Relaxed surfaces of Mo3S3I (R-3)

Miller indices refer to the conventional cell with roughly a = 9.5 Å, c = 10.4 Å. A slab's termination, or an adsorbate's site, needn't be the most stable one. Unless it was free, the lattice is the bulk crystal's, which may come from another functional.

A (10-11) slab (4 I, 12 Mo and 12 S atoms), relaxed in RPBE:
28
Lattice="6.7339 0 0 -0.5357 6.7126 0 0 0 26.176" pbc="T T F"
S 3.867 2.132 7.206
I 0.506 0.671 7.485
Mo 1.813 3.086 7.991
S 2.99 5.181 8.284
S -0.232 4.003 8.903
Mo 2.853 0.898 9.093
Mo 4.044 3.236 9.368
Mo 0.512 1.924 10.067
Mo 1.76 4.289 10.326
S 4.814 1.182 10.525
S 1.048 6.68 11.07
Mo 2.788 2.008 11.569
I 4.081 4.496 11.886
S 0.682 3.111 12.198
S 3.373 1.281 13.978
I 6.172 6.609 14.29
Mo 1.267 2.384 14.607
S 2.471 4.425 15.106
S 5.975 3.21 15.651
Mo 2.295 0.103 15.85
Mo 3.543 2.468 16.109
Mo 0.011 1.156 16.808
Mo 1.202 3.494 17.084
S 4.287 0.388 17.273
S 0.529 5.923 17.892
Mo 2.242 1.306 18.185
I 3.549 3.721 18.691
S 0.188 2.26 18.97

A (10-11) slab with H added as an adsorbate (1 H, 4 I, 12 Mo and 12 S atoms), relaxed in RPBE with the first 18 atoms held:
29
Lattice="6.7339 0 0 -0.5357 6.7126 0 0 0 26.176" pbc="T T F"
S 3.867 2.132 5.956
I 0.506 0.671 6.235
Mo 1.813 3.086 6.741
S 2.99 5.181 7.034
S -0.232 4.003 7.653
Mo 2.853 0.898 7.843
Mo 4.044 3.236 8.118
Mo 0.512 1.924 8.817
Mo 1.76 4.289 9.076
S 4.814 1.182 9.275
S 1.048 6.68 9.82
Mo 2.788 2.008 10.319
I 4.081 4.496 10.636
S 0.682 3.111 10.948
S 3.373 1.281 12.728
I 6.172 6.609 13.04
Mo 1.267 2.384 13.357
S 2.471 4.425 13.856
S 5.971 3.268 14.398
Mo 2.293 0.094 14.575
Mo 3.552 2.467 14.843
Mo 0.024 1.179 15.49
Mo 1.212 3.536 15.789
S 4.305 0.346 15.968
S 0.511 5.946 16.606
Mo 2.261 1.311 16.879
I 3.554 3.739 17.433
H 5.911 1.645 17.547
S 0.311 2.409 17.835

A (10-11) slab with H added as an adsorbate (1 H, 4 I, 12 Mo and 12 S atoms), relaxed in RPBE with the first 18 atoms held:
29
Lattice="6.7339 0 0 -0.5357 6.7126 0 0 0 26.176" pbc="T T F"
S 3.867 2.132 5.956
I 0.506 0.671 6.235
Mo 1.813 3.086 6.741
S 2.99 5.181 7.034
S -0.232 4.003 7.653
Mo 2.853 0.898 7.843
Mo 4.044 3.236 8.118
Mo 0.512 1.924 8.817
Mo 1.76 4.289 9.076
S 4.814 1.182 9.275
S 1.048 6.68 9.82
Mo 2.788 2.008 10.319
I 4.081 4.496 10.636
S 0.682 3.111 10.948
S 3.373 1.281 12.728
I 6.172 6.609 13.04
Mo 1.267 2.384 13.357
S 2.471 4.425 13.856
S 5.979 3.252 14.412
Mo 2.368 0.075 14.487
Mo 3.542 2.456 14.859
Mo 0.038 1.174 15.521
Mo 1.21 3.518 15.84
S 4.305 0.337 15.946
S 0.414 5.892 16.722
Mo 2.26 1.288 16.881
I 3.547 3.688 17.463
S 0.208 2.275 17.694
H -0.102 5.772 17.988

A (10-11) slab with OH added as an adsorbate (1 H, 4 I, 12 Mo, 1 O and 12 S atoms), relaxed in RPBE with the first 18 atoms held:
30
Lattice="6.7339 0 0 -0.5357 6.7126 0 0 0 26.176" pbc="T T F"
S 3.867 2.132 5.956
I 0.506 0.671 6.235
Mo 1.813 3.086 6.741
S 2.99 5.181 7.034
S -0.232 4.003 7.653
Mo 2.853 0.898 7.843
Mo 4.044 3.236 8.118
Mo 0.512 1.924 8.817
Mo 1.76 4.289 9.076
S 4.814 1.182 9.275
S 1.048 6.68 9.82
Mo 2.788 2.008 10.319
I 4.081 4.496 10.636
S 0.682 3.111 10.948
S 3.373 1.281 12.728
I 6.172 6.609 13.04
Mo 1.267 2.384 13.357
S 2.471 4.425 13.856
S 5.998 3.23 14.437
Mo 2.288 0.08 14.597
Mo 3.497 2.46 14.9
Mo 0.027 1.159 15.548
Mo 1.268 3.484 15.824
S 4.296 0.437 16.003
S 0.467 5.828 16.548
Mo 2.254 1.028 17.146
I 3.6 3.657 17.507
S 0.316 2.318 17.689
O 2.655 0.295 18.908
H 1.744 6.145 19.149
